Relaxed structures: Pnma Ni2Si(001) on Pnma PbBr2(100)

5 cells of Ni2Si(001) on 2 of PbBr2(100), with [100] along [010]; the film is strained by +3.6% and −3.7% in the plane and +0.2% along its normal. The learned potential PET-MAD placed the film on the substrate, for up to three pairs of terminations. DFT then relaxed up to 6 Å on each side of the interface, with the rest of the substrate held and the rest of the film rigid, and the same atoms of each slab alone.

The interface (40 Br, 80 Ni, 20 Pb and 40 Si atoms), relaxed in r2SCAN+rVV10:
180
Lattice="4.7317 0 0 0 19.1487 0 0 0 48" pbc="T T F"
Br 3.577 6.446 6.559
Br 3.577 16.02 6.559
Br 1.194 9.353 7.473
Br 1.194 18.927 7.473
Pb 1.25 6.343 8.328
Pb 1.25 15.918 8.328
Pb 3.546 1.094 8.894
Pb 3.546 10.669 8.894
Br 3.551 4.074 9.287
Br 3.551 13.649 9.287
Br 3.545 8.073 10.402
Br 3.545 17.647 10.402
Br 1.185 1.617 10.855
Br 1.185 11.191 10.855
Br 1.183 5.545 11.739
Br 1.183 15.12 11.739
Pb 1.183 8.703 12.482
Pb 1.183 18.277 12.482
Pb 3.549 3.916 12.737
Pb 3.549 13.49 12.737
Br 3.549 0.75 13.472
Br 3.549 10.324 13.472
Br 3.549 6.341 14.47
Br 3.549 15.915 14.47
Br 1.183 3.233 14.754
Br 1.183 12.808 14.754
Br 1.183 8.825 15.751
Br 1.183 18.399 15.751
Pb 1.183 5.658 16.487
Pb 1.183 15.233 16.487
Pb 3.549 0.871 16.742
Pb 3.549 10.445 16.742
Br 3.549 4.037 17.478
Br 3.549 13.612 17.478
Br 3.549 8.021 18.475
Br 3.549 17.595 18.475
Br 1.183 1.554 18.76
Br 1.183 11.128 18.76
Br 1.183 5.537 19.757
Br 1.183 15.111 19.757
Pb 1.183 8.703 20.492
Pb 1.183 18.277 20.492
Pb 3.549 3.916 20.748
Pb 3.549 13.49 20.748
Br 3.557 0.721 21.374
Br 3.546 10.199 21.697
Br 3.593 6.227 22.414
Br 3.525 15.96 22.441
Br 1.165 12.933 22.769
Br 1.294 3.104 23.091
Br 1.166 18.453 23.741
Pb 3.339 1.38 24.256
Pb 1.185 15.474 24.352
Br 3.461 8.71 25.769
Br 3.475 12.931 25.836
Br 3.676 4.517 25.901
Br 3.446 16.721 25.999
Pb 1.449 6.424 26.431
Pb 1.393 10.895 26.509
Br 1.59 1.411 26.643
Ni 3.182 4.918 28.207
Ni 3.133 8.742 28.187
Ni 3.166 12.572 28.193
Ni 3.139 1.072 28.343
Ni 3.167 16.39 28.289
Si 4.172 6.832 28.921
Si 4.143 10.65 28.935
Si 4.248 14.485 28.893
Si 4.198 2.993 28.967
Si 4.223 18.303 28.952
Ni 1.743 6.791 29.192
Ni 1.731 10.663 29.208
Ni 1.773 2.982 29.279
Ni 1.792 14.475 29.298
Ni 1.781 18.301 29.317
Ni 0.198 4.903 30.043
Ni 0.185 8.734 30.005
Ni 0.19 12.564 30.023
Ni 0.147 1.069 30.072
Ni 0.22 16.386 30.057
Si 2.439 4.896 30.401
Si 2.426 8.725 30.383
Si 2.438 12.553 30.404
Si 2.442 16.383 30.447
Si 2.38 1.066 30.491
Ni 3.559 6.817 31.149
Ni 3.548 2.989 31.197
Ni 3.559 10.636 31.16
Ni 3.583 14.461 31.159
Ni 3.56 18.295 31.203
Ni 1.189 2.976 31.718
Ni 1.196 6.813 31.67
Ni 1.197 10.635 31.675
Ni 1.209 14.463 31.726
Ni 1.194 18.299 31.737
Si 0.033 8.723 32.337
Si 0.034 12.549 32.343
Si 0.03 1.063 32.375
Si 0.026 4.896 32.353
Si 0.028 16.374 32.358
Ni 2.511 4.896 32.736
Ni 2.514 8.719 32.73
Ni 2.52 12.546 32.737
Ni 2.524 1.063 32.774
Ni 2.523 16.38 32.752
Ni 4.177 2.982 33.587
Ni 4.184 6.808 33.564
Ni 4.185 10.633 33.567
Ni 4.178 14.459 33.579
Ni 4.176 18.288 33.593
Si 1.93 2.976 33.965
Si 1.93 6.806 33.965
Si 1.93 10.635 33.965
Si 1.93 14.465 33.965
Si 1.93 18.295 33.965
Ni 0.778 1.055 34.607
Ni 0.778 4.885 34.607
Ni 0.778 8.714 34.607
Ni 0.778 12.544 34.607
Ni 0.778 16.374 34.607
Ni 3.142 1.057 35.212
Ni 3.142 4.887 35.212
Ni 3.142 8.717 35.212
Ni 3.142 12.547 35.212
Ni 3.142 16.376 35.212
Si 4.294 2.978 35.856
Si 4.294 6.807 35.856
Si 4.294 10.637 35.856
Si 4.294 14.467 35.856
Si 4.294 18.297 35.856
Ni 1.817 2.959 36.265
Ni 1.817 6.789 36.265
Ni 1.817 10.619 36.265
Ni 1.817 14.448 36.265
Ni 1.817 18.278 36.265
Ni 0.194 1.056 37.049
Ni 0.194 4.885 37.049
Ni 0.194 8.715 37.049
Ni 0.194 12.545 37.049
Ni 0.194 16.375 37.049
Si 2.448 1.05 37.49
Si 2.448 4.879 37.49
Si 2.448 8.709 37.49
Si 2.448 12.539 37.49
Si 2.448 16.369 37.49
Ni 3.611 2.967 38.106
Ni 3.611 6.797 38.106
Ni 3.611 10.627 38.106
Ni 3.611 14.456 38.106
Ni 3.611 18.286 38.106
Ni 1.249 2.965 38.67
Ni 1.249 6.795 38.67
Ni 1.249 10.624 38.67
Ni 1.249 14.454 38.67
Ni 1.249 18.284 38.67
Si 0.065 1.051 39.328
Si 0.065 4.881 39.328
Si 0.065 8.711 39.328
Si 0.065 12.541 39.328
Si 0.065 16.37 39.328
Ni 2.588 1.049 39.822
Ni 2.588 4.879 39.822
Ni 2.588 8.709 39.822
Ni 2.588 12.538 39.822
Ni 2.588 16.368 39.822
Ni 4.135 2.965 40.542
Ni 4.135 6.794 40.542
Ni 4.135 10.624 40.542
Ni 4.135 14.454 40.542
Ni 4.135 18.284 40.542
Si 1.844 2.965 40.965
Si 1.844 6.795 40.965
Si 1.844 10.625 40.965
Si 1.844 14.455 40.965
Si 1.844 18.284 40.965
Ni 0.711 1.05 41.449
Ni 0.711 4.88 41.449
Ni 0.711 8.71 41.449
Ni 0.711 12.539 41.449
Ni 0.711 16.369 41.449

The strained slab of Pnma Ni2Si(001) alone (80 Ni and 40 Si atoms), relaxed in r2SCAN+rVV10:
120
Lattice="4.7317 0 0 0 19.1487 0 0 0 26.88" pbc="T T F"
Ni 3.046 1.06 6.894
Ni 3.047 4.89 6.894
Ni 3.046 8.72 6.894
Ni 3.047 12.55 6.894
Ni 3.047 16.38 6.894
Si 4.197 2.975 7.343
Si 4.197 6.805 7.343
Si 4.196 10.635 7.344
Si 4.197 14.465 7.344
Si 4.197 18.294 7.343
Ni 1.733 2.975 7.805
Ni 1.732 6.805 7.805
Ni 1.732 10.634 7.805
Ni 1.733 14.464 7.805
Ni 1.733 18.294 7.805
Ni 0.187 1.06 8.524
Ni 0.187 4.89 8.525
Ni 0.187 8.72 8.524
Ni 0.187 12.55 8.525
Ni 0.188 16.379 8.525
Si 2.392 1.06 9.007
Si 2.392 4.889 9.006
Si 2.391 8.719 9.007
Si 2.392 12.548 9.006
Si 2.392 16.378 9.006
Ni 3.594 2.975 9.662
Ni 3.594 6.805 9.662
Ni 3.594 10.634 9.662
Ni 3.594 14.464 9.662
Ni 3.594 18.294 9.662
Ni 1.219 2.972 10.239
Ni 1.219 6.802 10.239
Ni 1.219 10.632 10.239
Ni 1.218 14.462 10.239
Ni 1.219 18.291 10.239
Si 0.03 1.057 10.854
Si 0.03 4.887 10.854
Si 0.03 8.717 10.854
Si 0.03 12.546 10.854
Si 0.03 16.376 10.854
Ni 2.526 1.058 11.288
Ni 2.526 4.888 11.288
Ni 2.526 8.717 11.288
Ni 2.526 12.547 11.288
Ni 2.526 16.377 11.288
Ni 4.17 2.971 12.091
Ni 4.17 6.801 12.091
Ni 4.17 10.63 12.091
Ni 4.17 14.46 12.091
Ni 4.17 18.29 12.091
Si 1.917 2.973 12.492
Si 1.917 6.802 12.492
Si 1.917 10.632 12.492
Si 1.917 14.462 12.492
Si 1.917 18.292 12.492
Ni 0.764 1.052 13.135
Ni 0.764 4.882 13.135
Ni 0.764 8.711 13.135
Ni 0.764 12.541 13.135
Ni 0.764 16.371 13.135
Ni 3.129 1.054 13.74
Ni 3.129 4.884 13.74
Ni 3.129 8.714 13.74
Ni 3.129 12.543 13.74
Ni 3.129 16.373 13.74
Si 4.281 2.974 14.383
Si 4.281 6.804 14.383
Si 4.281 10.634 14.383
Si 4.281 14.463 14.383
Si 4.281 18.293 14.383
Ni 1.804 2.956 14.793
Ni 1.804 6.786 14.793
Ni 1.804 10.616 14.793
Ni 1.804 14.445 14.793
Ni 1.804 18.275 14.793
Ni 0.18 1.052 15.577
Ni 0.18 4.882 15.577
Ni 0.18 8.712 15.577
Ni 0.18 12.542 15.577
Ni 0.18 16.371 15.577
Si 2.434 1.046 16.018
Si 2.434 4.876 16.018
Si 2.434 8.706 16.018
Si 2.434 12.536 16.018
Si 2.434 16.365 16.018
Ni 3.598 2.964 16.634
Ni 3.598 6.794 16.634
Ni 3.598 10.623 16.634
Ni 3.598 14.453 16.634
Ni 3.598 18.283 16.634
Ni 1.235 2.962 17.198
Ni 1.235 6.791 17.198
Ni 1.235 10.621 17.198
Ni 1.235 14.451 17.198
Ni 1.235 18.281 17.198
Si 0.051 1.048 17.855
Si 0.051 4.878 17.855
Si 0.051 8.708 17.855
Si 0.051 12.537 17.855
Si 0.051 16.367 17.855
Ni 2.575 1.046 18.35
Ni 2.575 4.876 18.35
Ni 2.575 8.705 18.35
Ni 2.575 12.535 18.35
Ni 2.575 16.365 18.35
Ni 4.121 2.961 19.07
Ni 4.121 6.791 19.07
Ni 4.121 10.621 19.07
Ni 4.121 14.451 19.07
Ni 4.121 18.28 19.07
Si 1.83 2.962 19.493
Si 1.83 6.792 19.493
Si 1.83 10.622 19.493
Si 1.83 14.451 19.493
Si 1.83 18.281 19.493
Ni 0.697 1.047 19.976
Ni 0.697 4.877 19.976
Ni 0.697 8.706 19.976
Ni 0.697 12.536 19.976
Ni 0.697 16.366 19.976

The interface (40 Br, 80 Ni, 20 Pb and 40 Si atoms), relaxed in r2SCAN+rVV10:
180
Lattice="4.7317 0 0 0 19.1487 0 0 0 50.4" pbc="T T F"
Br 1.184 4.79 6.999
Br 1.184 14.365 6.999
Pb 3.547 3.89 8.494
Pb 3.547 13.465 8.494
Br 3.549 6.201 10.057
Br 3.549 15.776 10.057
Br 1.186 3.035 10.525
Br 1.186 12.609 10.525
Br 1.182 8.888 11.271
Br 1.182 18.463 11.271
Pb 1.183 5.577 12.107
Pb 1.183 15.151 12.107
Pb 3.545 0.784 12.469
Pb 3.545 10.359 12.469
Br 3.548 4.048 13.189
Br 3.548 13.622 13.189
Br 3.549 8.021 14.179
Br 3.549 17.595 14.179
Br 1.183 1.554 14.463
Br 1.183 11.128 14.463
Br 1.183 5.537 15.46
Br 1.183 15.111 15.46
Pb 1.183 8.703 16.196
Pb 1.183 18.277 16.196
Pb 3.549 3.916 16.451
Pb 3.549 13.49 16.451
Br 3.549 0.75 17.187
Br 3.549 10.324 17.187
Br 3.549 6.341 18.184
Br 3.549 15.915 18.184
Br 1.183 3.233 18.469
Br 1.183 12.808 18.469
Br 1.183 8.825 19.466
Br 1.183 18.399 19.466
Pb 1.183 5.658 20.201
Pb 1.183 15.233 20.201
Pb 3.549 0.871 20.457
Pb 3.549 10.445 20.457
Br 3.549 4.037 21.192
Br 3.549 13.612 21.192
Br 3.549 8.021 22.189
Br 3.549 17.595 22.189
Br 1.183 1.554 22.474
Br 1.183 11.128 22.474
Br 1.122 5.462 23.917
Br 1.1 15.046 24.149
Pb 1.177 8.589 24.257
Pb 1.176 18.163 24.375
Pb 3.328 3.529 24.491
Pb 3.315 13.115 24.636
Br 1.089 11.435 25.835
Br 1.113 2.143 25.986
Br 3.544 8.562 26.008
Br 3.549 17.97 26.141
Br 3.457 5.047 27.058
Br 3.347 13.878 27.445
Pb 1.143 4.299 28.717
Br 1.243 8.156 28.779
Pb 1.04 12.137 28.822
Br 1.465 0.367 28.97
Ni 1.236 9.922 30.347
Ni 1.209 2.255 30.393
Ni 1.229 6.433 30.376
Ni 1.244 14.121 30.516
Ni 1.262 17.704 30.464
Si 3.698 2.45 30.825
Si 3.709 6.237 30.822
Si 3.72 10.121 30.823
Si 3.702 13.955 30.792
Si 3.763 17.671 30.857
Ni 2.61 0.466 31.4
Ni 2.534 4.346 31.365
Ni 2.569 12.021 31.374
Ni 2.624 8.179 31.51
Ni 2.599 15.849 31.534
Ni 0.186 4.35 31.825
Ni 0.207 11.975 31.901
Ni 0.205 15.867 31.93
Ni 0.187 0.504 32.015
Ni 0.198 8.173 32.011
Si 1.418 2.453 32.639
Si 1.417 6.24 32.642
Si 1.424 10.097 32.626
Si 1.431 13.895 32.697
Si 1.407 17.742 32.705
Ni 3.69 2.447 33.118
Ni 3.685 6.241 33.123
Ni 3.675 10.083 33.126
Ni 3.713 13.922 33.111
Ni 3.666 17.75 33.147
Ni 2.04 0.528 33.85
Ni 2.063 4.345 33.846
Ni 2.017 8.168 33.881
Ni 2.071 11.99 33.85
Ni 2.043 15.826 33.9
Si 4.296 0.527 34.301
Si 4.334 4.345 34.27
Si 4.282 8.167 34.297
Si 4.33 11.998 34.27
Si 4.312 15.834 34.282
Ni 0.752 2.437 34.923
Ni 0.742 6.25 34.93
Ni 0.741 10.091 34.926
Ni 0.744 13.909 34.936
Ni 0.731 17.755 34.952
Ni 3.111 2.435 35.55
Ni 3.107 13.918 35.544
Ni 3.104 6.26 35.551
Ni 3.103 10.092 35.553
Ni 3.095 17.754 35.563
Si 1.942 0.513 36.18
Si 1.942 4.343 36.18
Si 1.942 8.172 36.18
Si 1.942 12.002 36.18
Si 1.942 15.832 36.18
Ni 4.42 0.53 36.59
Ni 4.42 4.359 36.59
Ni 4.42 8.189 36.59
Ni 4.42 12.019 36.59
Ni 4.42 15.848 36.59
Ni 1.315 2.444 37.385
Ni 1.315 6.274 37.385
Ni 1.315 10.103 37.385
Ni 1.315 13.933 37.385
Ni 1.315 17.763 37.385
Si 3.793 2.462 37.795
Si 3.793 6.292 37.795
Si 3.793 10.121 37.795
Si 3.793 13.951 37.795
Si 3.793 17.781 37.795
Ni 2.641 0.541 38.438
Ni 2.641 4.371 38.438
Ni 2.641 8.201 38.438
Ni 2.641 12.03 38.438
Ni 2.641 15.86 38.438
Ni 0.278 0.544 38.997
Ni 0.278 4.374 38.997
Ni 0.278 8.204 38.997
Ni 0.278 12.033 38.997
Ni 0.278 15.863 38.997
Si 1.407 2.46 39.708
Si 1.407 6.289 39.708
Si 1.407 10.119 39.708
Si 1.407 13.949 39.708
Si 1.407 17.779 39.708
Ni 3.691 2.46 40.082
Ni 3.691 6.29 40.082
Ni 3.691 10.119 40.082
Ni 3.691 13.949 40.082
Ni 3.691 17.779 40.082
Ni 2.048 0.545 40.858
Ni 2.048 4.375 40.858
Ni 2.048 8.204 40.858
Ni 2.048 12.034 40.858
Ni 2.048 15.864 40.858
Si 4.355 0.546 41.223
Si 4.355 4.376 41.223
Si 4.355 8.205 41.223
Si 4.355 12.035 41.223
Si 4.355 15.865 41.223
Ni 0.761 2.461 42.084
Ni 0.761 6.29 42.084
Ni 0.761 10.12 42.084
Ni 0.761 13.95 42.084
Ni 0.761 17.779 42.084
Ni 3.098 2.461 42.477
Ni 3.098 6.29 42.477
Ni 3.098 10.12 42.477
Ni 3.098 13.95 42.477
Ni 3.098 17.78 42.477
Si 1.956 0.546 43.156
Si 1.956 4.375 43.156
Si 1.956 8.205 43.156
Si 1.956 12.035 43.156
Si 1.956 15.865 43.156
Ni 4.38 0.545 43.391
Ni 4.38 4.375 43.391
Ni 4.38 8.205 43.391
Ni 4.38 12.035 43.391
Ni 4.38 15.864 43.391

The strained slab of Pnma Ni2Si(001) alone (80 Ni and 40 Si atoms), relaxed in r2SCAN+rVV10:
120
Lattice="4.7317 0 0 0 19.1487 0 0 0 25.92" pbc="T T F"
Ni 1.277 2.427 6.538
Ni 1.277 6.257 6.538
Ni 1.277 10.086 6.538
Ni 1.277 13.916 6.538
Ni 1.277 17.746 6.538
Si 3.712 2.427 6.767
Si 3.712 6.256 6.767
Si 3.712 10.086 6.767
Si 3.712 13.916 6.767
Si 3.712 17.746 6.767
Ni 2.59 0.512 7.444
Ni 2.59 4.342 7.445
Ni 2.59 8.171 7.445
Ni 2.59 12.001 7.445
Ni 2.59 15.831 7.444
Ni 0.197 0.511 7.841
Ni 0.197 4.341 7.841
Ni 0.197 8.171 7.841
Ni 0.197 12 7.84
Ni 0.197 15.83 7.841
Si 1.399 2.426 8.701
Si 1.399 6.255 8.701
Si 1.399 10.085 8.701
Si 1.399 13.915 8.701
Si 1.399 17.745 8.701
Ni 3.686 2.426 9.081
Ni 3.686 6.256 9.081
Ni 3.686 10.086 9.081
Ni 3.686 13.915 9.081
Ni 3.686 17.745 9.081
Ni 2.051 0.511 9.848
Ni 2.051 4.34 9.848
Ni 2.051 8.17 9.848
Ni 2.051 12 9.848
Ni 2.051 15.83 9.848
Si 4.315 0.512 10.241
Si 4.315 4.342 10.241
Si 4.315 8.171 10.241
Si 4.315 12.001 10.241
Si 4.315 15.831 10.241
Ni 0.728 2.427 10.914
Ni 0.728 6.257 10.914
Ni 0.728 10.087 10.914
Ni 0.728 13.916 10.914
Ni 0.728 17.746 10.914
Ni 3.094 2.426 11.519
Ni 3.094 6.256 11.519
Ni 3.094 10.085 11.519
Ni 3.094 13.915 11.519
Ni 3.094 17.745 11.519
Si 1.931 0.507 12.154
Si 1.931 4.336 12.154
Si 1.931 8.166 12.154
Si 1.931 11.996 12.154
Si 1.931 15.826 12.154
Ni 4.408 0.523 12.564
Ni 4.408 4.353 12.564
Ni 4.408 8.183 12.564
Ni 4.408 12.013 12.564
Ni 4.408 15.842 12.564
Ni 1.304 2.438 13.359
Ni 1.304 6.268 13.359
Ni 1.304 10.097 13.359
Ni 1.304 13.927 13.359
Ni 1.304 17.757 13.359
Si 3.782 2.456 13.769
Si 3.782 6.285 13.769
Si 3.782 10.115 13.769
Si 3.782 13.945 13.769
Si 3.782 17.775 13.769
Ni 2.629 0.535 14.412
Ni 2.629 4.365 14.412
Ni 2.629 8.194 14.412
Ni 2.629 12.024 14.412
Ni 2.629 15.854 14.412
Ni 0.266 0.538 14.971
Ni 0.266 4.368 14.971
Ni 0.266 8.197 14.971
Ni 0.266 12.027 14.971
Ni 0.266 15.857 14.971
Si 1.396 2.453 15.682
Si 1.396 6.283 15.682
Si 1.396 10.113 15.682
Si 1.396 13.943 15.682
Si 1.396 17.772 15.682
Ni 3.68 2.454 16.055
Ni 3.68 6.284 16.055
Ni 3.68 10.113 16.055
Ni 3.68 13.943 16.055
Ni 3.68 17.773 16.055
Ni 2.037 0.539 16.832
Ni 2.037 4.369 16.832
Ni 2.037 8.198 16.832
Ni 2.037 12.028 16.832
Ni 2.037 15.858 16.832
Si 4.344 0.54 17.197
Si 4.344 4.37 17.197
Si 4.344 8.199 17.197
Si 4.344 12.029 17.197
Si 4.344 15.859 17.197
Ni 0.75 2.454 18.058
Ni 0.75 6.284 18.058
Ni 0.75 10.114 18.058
Ni 0.75 13.944 18.058
Ni 0.75 17.773 18.058
Ni 3.086 2.455 18.451
Ni 3.086 6.284 18.451
Ni 3.086 10.114 18.451
Ni 3.086 13.944 18.451
Ni 3.086 17.774 18.451
Si 1.945 0.54 19.13
Si 1.945 4.369 19.13
Si 1.945 8.199 19.13
Si 1.945 12.029 19.13
Si 1.945 15.859 19.13
Ni 4.369 0.539 19.365
Ni 4.369 4.369 19.365
Ni 4.369 8.199 19.365
Ni 4.369 12.028 19.365
Ni 4.369 15.858 19.365

The interface (40 Br, 80 Ni, 20 Pb and 40 Si atoms), relaxed in r2SCAN+rVV10:
180
Lattice="4.7317 0 0 0 19.1487 0 0 0 50.4" pbc="T T F"
Br 1.184 4.79 6.947
Br 1.184 14.365 6.947
Pb 3.547 3.89 8.443
Pb 3.547 13.465 8.443
Br 3.549 6.201 10.006
Br 3.549 15.776 10.006
Br 1.186 3.035 10.473
Br 1.186 12.609 10.473
Br 1.182 8.888 11.219
Br 1.182 18.463 11.219
Pb 1.183 5.577 12.056
Pb 1.183 15.151 12.056
Pb 3.545 0.784 12.417
Pb 3.545 10.359 12.417
Br 3.548 4.048 13.138
Br 3.548 13.622 13.138
Br 3.549 8.021 14.127
Br 3.549 17.595 14.127
Br 1.183 1.554 14.412
Br 1.183 11.128 14.412
Br 1.183 5.537 15.409
Br 1.183 15.111 15.409
Pb 1.183 8.703 16.145
Pb 1.183 18.277 16.145
Pb 3.549 3.916 16.4
Pb 3.549 13.49 16.4
Br 3.549 0.75 17.136
Br 3.549 10.324 17.136
Br 3.549 6.341 18.133
Br 3.549 15.915 18.133
Br 1.183 3.233 18.417
Br 1.183 12.808 18.417
Br 1.183 8.825 19.414
Br 1.183 18.399 19.414
Pb 1.183 5.658 20.15
Pb 1.183 15.233 20.15
Pb 3.549 0.871 20.405
Pb 3.549 10.445 20.405
Br 3.549 4.037 21.141
Br 3.549 13.612 21.141
Br 3.549 8.021 22.138
Br 3.549 17.595 22.138
Br 1.183 1.554 22.423
Br 1.183 11.128 22.423
Br 1.233 5.491 23.503
Br 1.105 15.172 23.571
Pb 1.137 8.795 24.083
Pb 1.225 18.2 24.142
Pb 3.641 3.678 24.229
Pb 3.411 13.576 24.802
Br 3.492 10.038 25.324
Br 3.597 0.349 25.431
Br 1.296 2.891 26.082
Br 3.604 6.09 26.402
Br 1.055 12.546 26.387
Br 3.39 15.617 26.827
Pb 1.19 5.043 27.913
Br 3.786 2.645 28.804
Br 3.857 10.025 28.796
Pb 3.105 13.29 28.816
Ni 0.503 1.481 30.321
Ni 0.586 9.108 30.336
Ni 0.617 12.989 30.296
Ni 0.535 5.321 30.412
Ni 0.43 16.776 30.356
Si 1.583 18.692 30.824
Si 1.677 7.207 30.875
Si 1.618 14.902 30.878
Si 1.599 3.375 30.982
Si 1.625 11.047 30.96
Ni 3.886 3.376 31.217
Ni 3.928 11.012 31.174
Ni 3.925 7.169 31.317
Ni 3.902 14.833 31.284
Ni 3.861 18.685 31.306
Ni 2.269 1.423 32.045
Ni 2.317 16.789 32.002
Ni 2.335 5.277 32.063
Ni 2.314 9.097 32.072
Ni 2.369 12.933 32.078
Si 4.506 1.425 32.475
Si 4.516 5.261 32.542
Si 4.548 9.089 32.48
Si 4.589 12.92 32.455
Si 4.524 16.756 32.493
Ni 1.006 14.846 33.149
Ni 0.948 3.34 33.191
Ni 0.991 7.159 33.178
Ni 0.977 11.006 33.182
Ni 0.976 18.655 33.17
Ni 3.327 3.339 33.685
Ni 3.352 11.002 33.673
Ni 3.368 14.84 33.74
Ni 3.339 18.665 33.741
Ni 3.353 7.185 33.751
Si 2.164 16.745 34.338
Si 2.162 1.425 34.369
Si 2.167 5.261 34.372
Si 2.174 9.095 34.38
Si 2.177 12.923 34.371
Ni 4.649 1.431 34.777
Ni 4.657 5.248 34.806
Ni 4.663 9.097 34.783
Ni 4.66 12.906 34.776
Ni 4.662 16.753 34.786
Ni 1.583 3.343 35.591
Ni 1.578 7.18 35.595
Ni 1.583 11.008 35.589
Ni 1.578 14.839 35.585
Ni 1.577 18.659 35.593
Si 4.059 3.342 35.989
Si 4.059 7.172 35.989
Si 4.059 11.002 35.989
Si 4.059 14.831 35.989
Si 4.059 18.661 35.989
Ni 2.906 1.433 36.631
Ni 2.906 5.263 36.631
Ni 2.906 9.093 36.631
Ni 2.906 12.922 36.631
Ni 2.906 16.752 36.631
Ni 0.539 1.431 37.237
Ni 0.539 5.261 37.237
Ni 0.539 9.09 37.237
Ni 0.539 12.92 37.237
Ni 0.539 16.75 37.237
Si 1.691 3.34 37.88
Si 1.691 7.17 37.88
Si 1.691 11 37.88
Si 1.691 14.83 37.88
Si 1.691 18.659 37.88
Ni 3.946 3.359 38.289
Ni 3.946 7.188 38.289
Ni 3.946 11.018 38.289
Ni 3.946 14.848 38.289
Ni 3.946 18.677 38.289
Ni 2.322 1.433 39.073
Ni 2.322 5.262 39.073
Ni 2.322 9.092 39.073
Ni 2.322 12.922 39.073
Ni 2.322 16.751 39.073
Si 4.576 1.438 39.515
Si 4.576 5.268 39.515
Si 4.576 9.098 39.515
Si 4.576 12.928 39.515
Si 4.576 16.758 39.515
Ni 1.008 3.351 40.13
Ni 1.008 7.181 40.13
Ni 1.008 11.01 40.13
Ni 1.008 14.84 40.13
Ni 1.008 18.67 40.13
Ni 3.378 3.353 40.694
Ni 3.378 7.183 40.694
Ni 3.378 11.012 40.694
Ni 3.378 14.842 40.694
Ni 3.378 18.672 40.694
Si 2.193 1.437 41.352
Si 2.193 5.266 41.352
Si 2.193 9.096 41.352
Si 2.193 12.926 41.352
Si 2.193 16.756 41.352
Ni 4.717 1.439 41.846
Ni 4.717 5.269 41.846
Ni 4.717 9.098 41.846
Ni 4.717 12.928 41.846
Ni 4.717 16.758 41.846
Ni 1.532 3.353 42.566
Ni 1.532 7.183 42.566
Ni 1.532 11.013 42.566
Ni 1.532 14.842 42.566
Ni 1.532 18.672 42.566
Si 3.972 3.353 42.99
Si 3.972 7.182 42.99
Si 3.972 11.012 42.99
Si 3.972 14.842 42.99
Si 3.972 18.672 42.99
Ni 2.84 1.438 43.473
Ni 2.84 5.268 43.473
Ni 2.84 9.098 43.473
Ni 2.84 12.927 43.473
Ni 2.84 16.757 43.473
